Relaxed structures: P4/nmm CuMnAs(001) on Fm-3m NiO(100)

5 cells of CuMnAs(001) on 4 of NiO(100), with [2-10] along [001]; the film is strained by −1.7% and −1.8% in the plane and +1.9% along its normal. The learned potential PET-MAD placed the film on the substrate, for up to three pairs of terminations. DFT then relaxed up to 6 Å on each side of the interface, with the rest of the substrate held and the rest of the film rigid, and the same atoms of each slab alone.

The interface (20 As, 20 Cu, 20 Mn, 72 Ni and 72 O atoms), relaxed in r2SCAN+rVV10:
204
Lattice="5.8727 5.8625 0 -5.8727 5.8625 0 0 0 44.8" pbc="T T F"
Ni -0.003 2.907 7.097
O -1.471 4.373 7.082
O 1.465 4.373 7.082
Ni -2.939 5.839 7.094
Ni -0.003 5.839 7.094
Ni 2.934 5.839 7.094
O -4.407 7.304 7.082
O -1.471 7.304 7.082
O 1.466 7.304 7.082
O 4.402 7.304 7.082
Ni -2.939 8.77 7.097
Ni -0.003 8.77 7.097
Ni 2.934 8.77 7.097
O -1.471 10.235 7.082
O 1.465 10.235 7.082
Ni -0.003 11.701 7.094
O -0.003 2.906 9.214
Ni -1.471 4.372 9.193
Ni 1.466 4.372 9.193
O -2.939 5.838 9.211
O -0.002 5.838 9.211
O 2.934 5.838 9.211
Ni -4.407 7.304 9.193
Ni -1.471 7.304 9.193
Ni 1.465 7.304 9.193
Ni 4.402 7.304 9.193
O -2.939 8.769 9.214
O -0.003 8.769 9.214
O 2.933 8.769 9.214
Ni -1.471 10.235 9.193
Ni 1.466 10.235 9.193
O -0.002 11.7 9.211
Ni -0.001 2.906 11.296
O -1.469 4.372 11.314
O 1.467 4.372 11.314
Ni -2.938 5.838 11.295
Ni -0.001 5.838 11.295
Ni 2.935 5.838 11.295
O -4.405 7.303 11.314
O -1.469 7.303 11.314
O 1.467 7.303 11.314
O 4.404 7.303 11.314
Ni -2.937 8.769 11.296
Ni -0.001 8.769 11.296
Ni 2.935 8.769 11.296
O -1.469 10.234 11.314
O 1.467 10.234 11.314
Ni -0.001 11.7 11.295
O 0 2.906 13.405
Ni -1.468 4.371 13.405
Ni 1.468 4.371 13.405
O -2.936 5.837 13.405
O 0 5.837 13.405
O 2.936 5.837 13.405
Ni -4.404 7.303 13.405
Ni -1.468 7.303 13.405
Ni 1.468 7.303 13.405
Ni 4.404 7.303 13.405
O -2.936 8.768 13.405
O 0 8.768 13.405
O 2.936 8.768 13.405
Ni -1.468 10.234 13.405
Ni 1.468 10.234 13.405
O 0 11.699 13.405
Ni 0 2.911 15.48
O -1.468 4.376 15.48
O 1.468 4.376 15.48
Ni -2.936 5.842 15.48
Ni 0 5.842 15.48
Ni 2.936 5.842 15.48
O -4.404 7.308 15.48
O -1.468 7.308 15.48
O 1.468 7.308 15.48
O 4.404 7.308 15.48
Ni -2.936 8.773 15.48
Ni 0 8.773 15.48
Ni 2.936 8.773 15.48
O -1.468 10.239 15.48
O 1.468 10.239 15.48
Ni 0 11.704 15.48
O 0 2.916 17.555
Ni -1.468 4.381 17.555
Ni 1.468 4.381 17.555
O -2.936 5.847 17.555
O 0 5.847 17.555
O 2.936 5.847 17.555
Ni -4.404 7.313 17.555
Ni -1.468 7.313 17.555
Ni 1.468 7.313 17.555
Ni 4.404 7.313 17.555
O -2.936 8.778 17.555
O 0 8.778 17.555
O 2.936 8.778 17.555
Ni -1.468 10.244 17.555
Ni 1.468 10.244 17.555
O 0 11.71 17.555
Ni 0.005 2.923 19.649
O -1.468 4.385 19.643
O 1.474 4.387 19.641
Ni 0.001 5.85 19.642
Ni 2.943 5.85 19.643
Ni -2.933 5.853 19.649
O -4.401 7.318 19.643
O -1.467 7.318 19.643
O 1.474 7.32 19.627
O 4.407 7.32 19.642
Ni 0 8.785 19.643
Ni 2.942 8.787 19.642
O -1.464 10.249 19.645
O 1.472 10.249 19.643
Ni 0.003 11.715 19.649
Ni -2.931 8.784 19.651
Ni -1.453 1.469 21.736
O -2.919 2.942 21.73
O -0.001 2.939 21.736
Ni -4.403 4.397 21.738
Ni -1.46 4.401 21.737
Ni 1.482 4.389 21.74
O -0.002 5.846 21.712
O -2.924 5.852 21.741
O 2.962 5.853 21.727
Ni -4.396 7.329 21.73
Ni -1.461 7.321 21.745
Ni 1.475 7.32 21.686
O -2.918 8.796 21.741
O -0.008 8.8 21.726
Ni -1.464 10.257 21.744
O 0 11.714 21.733
O -4.394 7.335 23.731
O 1.49 7.324 23.654
O -1.448 1.505 23.791
O 1.5 4.397 23.782
Ni 2.919 5.877 23.844
O -1.44 7.327 23.796
Ni 0.051 8.772 23.829
Ni 2.934 8.765 23.816
O 1.461 10.242 23.787
Ni -0.002 0.037 23.874
Ni 0.049 2.962 23.873
O -1.474 4.409 23.863
Ni -2.969 5.853 23.877
Ni 0.031 5.889 23.86
Ni -2.905 8.749 23.905
O -1.46 10.265 23.872
Cu -1.57 4.466 25.885
Cu 4.242 4.607 25.9
Cu -0.553 1.943 26.075
Cu 1.687 3.329 26.066
Cu -2.874 6.896 26.144
Cu -0.486 7.936 26.111
Cu 1.783 9.175 26.065
Cu -5.095 5.656 26.195
Cu 0.731 5.713 26.192
Cu 2.945 6.872 26.155
As -2.264 2.767 27.654
As 2.461 5.032 27.707
As -1.117 6.205 27.708
As 0.036 9.763 27.687
As 1.245 1.572 27.762
Mn 0.06 3.88 28.14
Mn -2.28 8.598 28.117
Mn -3.428 5.06 28.162
Mn 4.763 6.226 28.167
Mn 1.246 7.439 28.194
Mn 1.264 1.548 30.233
Mn -2.265 2.724 30.164
Mn 2.44 5.06 30.2
Mn -1.093 6.23 30.196
Mn 0.08 9.758 30.185
As 0.084 3.892 30.666
As -3.442 5.059 30.676
As 4.782 6.244 30.678
As 1.261 7.414 30.685
As -2.258 8.578 30.658
Cu -0.502 2.135 32.381
Cu 1.848 3.307 32.381
Cu -1.676 4.479 32.381
Cu 4.197 4.479 32.381
Cu -5.2 5.652 32.381
Cu 0.673 5.652 32.381
Cu -2.851 6.824 32.381
Cu 3.022 6.824 32.381
Cu -0.502 7.997 32.381
Cu 1.848 9.169 32.381
As 1.26 1.548 34.067
As -2.263 2.721 34.067
As 2.435 5.066 34.067
As -1.089 6.238 34.067
As 0.086 9.756 34.067
Mn 0.086 3.893 34.551
Mn -3.438 5.066 34.551
Mn 4.784 6.238 34.551
Mn 1.26 7.411 34.551
Mn -2.263 8.583 34.551
Mn 1.26 1.548 36.599
Mn -2.263 2.721 36.599
Mn 2.435 5.066 36.599
Mn -1.089 6.238 36.599
Mn 0.086 9.756 36.599
As 0.086 3.893 37.083
As -3.438 5.066 37.083
As 4.784 6.238 37.083
As 1.26 7.411 37.083
As -2.263 8.583 37.083

The strained slab of P4/nmm CuMnAs(001) alone (20 As, 20 Cu and 20 Mn atoms), relaxed in r2SCAN+rVV10:
60
Lattice="5.8727 5.8625 0 -5.8727 5.8625 0 0 0 25.6" pbc="T T F"
Cu -0.494 2.139 7.37
Cu 1.855 3.311 7.369
Cu -1.668 4.484 7.369
Cu 4.205 4.484 7.37
Cu -5.192 5.656 7.369
Cu 0.681 5.656 7.37
Cu -2.843 6.829 7.37
Cu 3.03 6.829 7.369
Cu -0.494 8.001 7.369
Cu 1.856 9.174 7.37
As 1.268 1.553 8.963
As -2.256 2.725 8.963
As 2.443 5.07 8.963
As -1.081 6.243 8.963
As 0.094 9.76 8.963
Mn 0.093 3.898 9.393
Mn -3.43 5.07 9.393
Mn 4.792 6.243 9.393
Mn 1.268 7.415 9.393
Mn -2.256 8.588 9.393
Mn 1.268 1.553 11.453
Mn -2.256 2.725 11.453
Mn 2.442 5.071 11.453
Mn -1.081 6.243 11.453
Mn 0.093 9.761 11.453
As 0.093 3.898 11.927
As -3.43 5.071 11.927
As 4.791 6.243 11.927
As 1.268 7.416 11.927
As -2.256 8.588 11.927
Cu -0.494 2.139 13.644
Cu 1.855 3.312 13.644
Cu -1.669 4.484 13.644
Cu 4.204 4.484 13.644
Cu -5.192 5.657 13.644
Cu 0.68 5.657 13.644
Cu -2.843 6.829 13.644
Cu 3.029 6.829 13.644
Cu -0.494 8.002 13.644
Cu 1.855 9.174 13.644
As 1.268 1.553 15.33
As -2.256 2.726 15.33
As 2.442 5.071 15.33
As -1.081 6.243 15.33
As 0.093 9.761 15.33
Mn 0.093 3.898 15.814
Mn -3.43 5.071 15.814
Mn 4.791 6.243 15.814
Mn 1.268 7.416 15.814
Mn -2.256 8.588 15.814
Mn 1.268 1.553 17.862
Mn -2.256 2.726 17.862
Mn 2.442 5.071 17.862
Mn -1.081 6.243 17.862
Mn 0.093 9.761 17.862
As 0.093 3.898 18.346
As -3.43 5.071 18.346
As 4.791 6.243 18.346
As 1.268 7.416 18.346
As -2.256 8.588 18.346

The interface (20 As, 20 Cu, 20 Mn, 72 Ni and 72 O atoms), relaxed in r2SCAN+rVV10:
204
Lattice="5.8727 5.8625 0 -5.8727 5.8625 0 0 0 44.8" pbc="T T F"
O -1.471 4.373 6.943
O 1.465 4.373 6.943
O -4.407 7.304 6.943
O -1.471 7.304 6.943
O 1.466 7.304 6.943
O 4.402 7.304 6.943
O -1.471 10.235 6.943
O 1.465 10.235 6.943
Ni -0.003 2.907 6.958
Ni -2.939 5.839 6.955
Ni -0.003 5.839 6.955
Ni 2.934 5.839 6.955
Ni -2.939 8.77 6.958
Ni -0.003 8.77 6.958
Ni 2.934 8.77 6.958
Ni -0.003 11.701 6.955
O -0.003 2.906 9.075
Ni -1.471 4.372 9.054
Ni 1.466 4.372 9.054
O -2.939 5.838 9.072
O -0.002 5.838 9.072
O 2.934 5.838 9.072
Ni -4.407 7.304 9.054
Ni -1.471 7.304 9.054
Ni 1.465 7.304 9.054
Ni 4.402 7.304 9.054
O -2.939 8.769 9.075
O -0.003 8.769 9.075
O 2.933 8.769 9.075
Ni -1.471 10.235 9.054
Ni 1.466 10.235 9.054
O -0.002 11.7 9.072
Ni -0.001 2.906 11.157
O -1.469 4.372 11.175
O 1.467 4.372 11.175
Ni -2.938 5.838 11.156
Ni -0.001 5.838 11.156
Ni 2.935 5.838 11.156
O -4.405 7.303 11.175
O -1.469 7.303 11.175
O 1.467 7.303 11.175
O 4.404 7.303 11.175
Ni -2.937 8.769 11.157
Ni -0.001 8.769 11.157
Ni 2.935 8.769 11.157
O -1.469 10.234 11.175
O 1.467 10.234 11.175
Ni -0.001 11.7 11.156
O 0 2.906 13.267
Ni -1.468 4.371 13.267
Ni 1.468 4.371 13.267
O -2.936 5.837 13.267
O 0 5.837 13.267
O 2.936 5.837 13.267
Ni -4.404 7.303 13.267
Ni -1.468 7.303 13.267
Ni 1.468 7.303 13.267
Ni 4.404 7.303 13.267
O -2.936 8.768 13.267
O 0 8.768 13.267
O 2.936 8.768 13.267
Ni -1.468 10.234 13.267
Ni 1.468 10.234 13.267
O 0 11.699 13.267
Ni 0 2.911 15.341
O -1.468 4.376 15.341
O 1.468 4.376 15.341
Ni -2.936 5.842 15.341
Ni 0 5.842 15.341
Ni 2.936 5.842 15.341
O -4.404 7.308 15.341
O -1.468 7.308 15.341
O 1.468 7.308 15.341
O 4.404 7.308 15.341
Ni -2.936 8.773 15.341
Ni 0 8.773 15.341
Ni 2.936 8.773 15.341
O -1.468 10.239 15.341
O 1.468 10.239 15.341
Ni 0 11.704 15.341
O 0 2.916 17.416
Ni -1.468 4.381 17.416
Ni 1.468 4.381 17.416
O -2.936 5.847 17.416
O 0 5.847 17.416
O 2.936 5.847 17.416
Ni -4.404 7.313 17.416
Ni -1.468 7.313 17.416
Ni 1.468 7.313 17.416
Ni 4.404 7.313 17.416
O -2.936 8.778 17.416
O 0 8.778 17.416
O 2.936 8.778 17.416
Ni -1.468 10.244 17.416
Ni 1.468 10.244 17.416
O 0 11.71 17.416
Ni 0.007 2.922 19.496
O -1.464 4.387 19.481
O 1.477 4.39 19.5
Ni -2.936 5.852 19.494
Ni 0.004 5.856 19.495
Ni 2.945 5.851 19.516
O -4.402 7.318 19.494
O -1.468 7.323 19.496
O 1.472 7.318 19.494
O 4.411 7.313 19.498
Ni -2.932 8.789 19.514
Ni -0.002 8.785 19.512
Ni 2.941 8.781 19.494
O -1.465 10.249 19.52
O 1.466 10.246 19.497
Ni 0.002 11.71 19.514
Ni -1.458 4.397 21.547
Ni -1.445 1.458 21.593
O -2.922 2.919 21.562
O 0.018 2.931 21.566
O 2.952 2.952 21.623
Ni 1.483 4.411 21.597
O 2.969 5.848 21.629
O -2.938 5.853 21.561
O 0.005 5.868 21.566
Ni -4.399 7.324 21.571
Ni -1.475 7.332 21.589
Ni 1.479 7.326 21.57
O -0.016 8.801 21.619
Ni 1.47 10.242 21.589
Ni -1.463 10.257 21.64
O -0.005 11.696 21.624
O -1.454 4.411 23.537
O -1.411 1.491 23.619
Ni -2.893 2.935 23.628
Ni 0.02 2.966 23.634
O 1.461 4.446 23.622
Ni -2.93 5.846 23.629
Ni -0.007 5.882 23.637
O -4.396 7.322 23.568
O -1.501 7.315 23.604
O 1.484 7.336 23.568
O 1.498 10.219 23.604
Ni 2.875 2.903 23.737
Ni -5.793 5.875 23.737
Ni 0.036 8.722 23.727
Ni 2.936 5.942 23.753
O -1.455 10.259 23.883
Mn -1.481 10.171 25.906
As 2.019 3.055 26.412
As -4.982 5.534 26.398
As 3.127 6.657 26.383
As -0.262 7.78 26.411
As -1.507 4.276 26.464
Mn -0.363 1.924 26.825
Mn 0.86 5.413 26.794
Mn -2.634 6.64 26.828
Mn 2.004 9.013 26.835
Mn 2.064 3.109 28.935
Mn -5.007 5.463 28.929
Mn 3.222 6.613 28.915
Mn -0.292 7.81 28.939
Mn -1.476 4.283 28.971
As -0.305 1.931 29.445
As 0.884 5.448 29.435
As -2.637 6.639 29.445
As 2.041 8.98 29.448
As -1.47 10.145 29.381
Cu -2.056 2.519 31.138
Cu 0.296 3.702 31.14
Cu -3.237 4.87 31.139
Cu 2.662 4.862 31.133
Cu -0.883 6.045 31.138
Cu 4.979 6.02 31.135
Cu -4.407 7.215 31.139
Cu 1.466 7.211 31.138
Cu -2.048 8.41 31.139
Cu 0.27 9.571 31.137
As 2.052 3.111 32.831
As -1.471 4.284 32.831
As -4.995 5.457 32.831
As 3.227 6.629 32.831
As -0.297 7.802 32.831
Mn -0.297 1.939 33.314
Mn 0.878 5.457 33.314
Mn -2.646 6.629 33.314
Mn 2.052 8.974 33.314
Mn -1.471 10.146 33.314
Mn 2.052 3.111 35.362
Mn -1.471 4.284 35.362
Mn -4.995 5.457 35.362
Mn 3.227 6.629 35.362
Mn -0.297 7.802 35.362
As -0.297 1.939 35.846
As 0.878 5.457 35.846
As -2.646 6.629 35.846
As 2.052 8.974 35.846
As -1.471 10.146 35.846
Cu -2.059 2.525 37.533
Cu 0.29 3.698 37.533
Cu -3.233 4.87 37.533
Cu 2.64 4.87 37.533
Cu -0.884 6.043 37.533
Cu 4.989 6.043 37.533
Cu -4.408 7.215 37.533
Cu 1.465 7.215 37.533
Cu -2.059 8.388 37.533
Cu 0.29 9.56 37.533

The strained slab of P4/nmm CuMnAs(001) alone (20 As, 20 Cu and 20 Mn atoms), relaxed in r2SCAN+rVV10:
60
Lattice="5.8727 5.8625 0 -5.8727 5.8625 0 0 0 25.6" pbc="T T F"
As 2.066 3.111 7.241
As -1.457 4.283 7.241
As -4.981 5.456 7.241
As 3.241 6.628 7.241
As -0.283 7.801 7.241
Mn -0.283 1.938 7.677
Mn 0.892 5.456 7.677
Mn -2.632 6.628 7.677
Mn 2.066 8.973 7.677
Mn -1.457 10.146 7.677
Mn 2.067 3.111 9.749
Mn -1.457 4.283 9.749
Mn -4.981 5.455 9.749
Mn 3.241 6.628 9.749
Mn -0.282 7.801 9.749
As -0.282 1.938 10.272
As 0.892 5.455 10.272
As -2.631 6.628 10.272
As 2.067 8.973 10.272
As -1.457 10.146 10.272
Cu -2.044 2.524 11.951
Cu 0.305 3.697 11.952
Cu -3.219 4.869 11.952
Cu 2.654 4.869 11.951
Cu -0.87 6.042 11.951
Cu 5.003 6.042 11.952
Cu -4.393 7.214 11.951
Cu 1.48 7.214 11.952
Cu -2.044 8.387 11.952
Cu 0.305 9.559 11.951
As 2.067 3.11 13.644
As -1.457 4.283 13.644
As -4.98 5.455 13.644
As 3.241 6.628 13.644
As -0.282 7.8 13.644
Mn -0.282 1.938 14.127
Mn 0.892 5.455 14.127
Mn -2.631 6.628 14.127
Mn 2.067 8.973 14.127
Mn -1.457 10.145 14.127
Mn 2.067 3.11 16.175
Mn -1.457 4.283 16.175
Mn -4.98 5.455 16.175
Mn 3.241 6.628 16.175
Mn -0.282 7.8 16.175
As -0.282 1.938 16.659
As 0.892 5.455 16.659
As -2.631 6.628 16.659
As 2.067 8.973 16.659
As -1.457 10.145 16.659
Cu -2.044 2.524 18.346
Cu 0.305 3.697 18.346
Cu -3.219 4.869 18.346
Cu 2.654 4.869 18.346
Cu -0.869 6.042 18.346
Cu 5.003 6.042 18.346
Cu -4.393 7.214 18.346
Cu 1.48 7.214 18.346
Cu -2.044 8.387 18.346
Cu 0.305 9.559 18.346
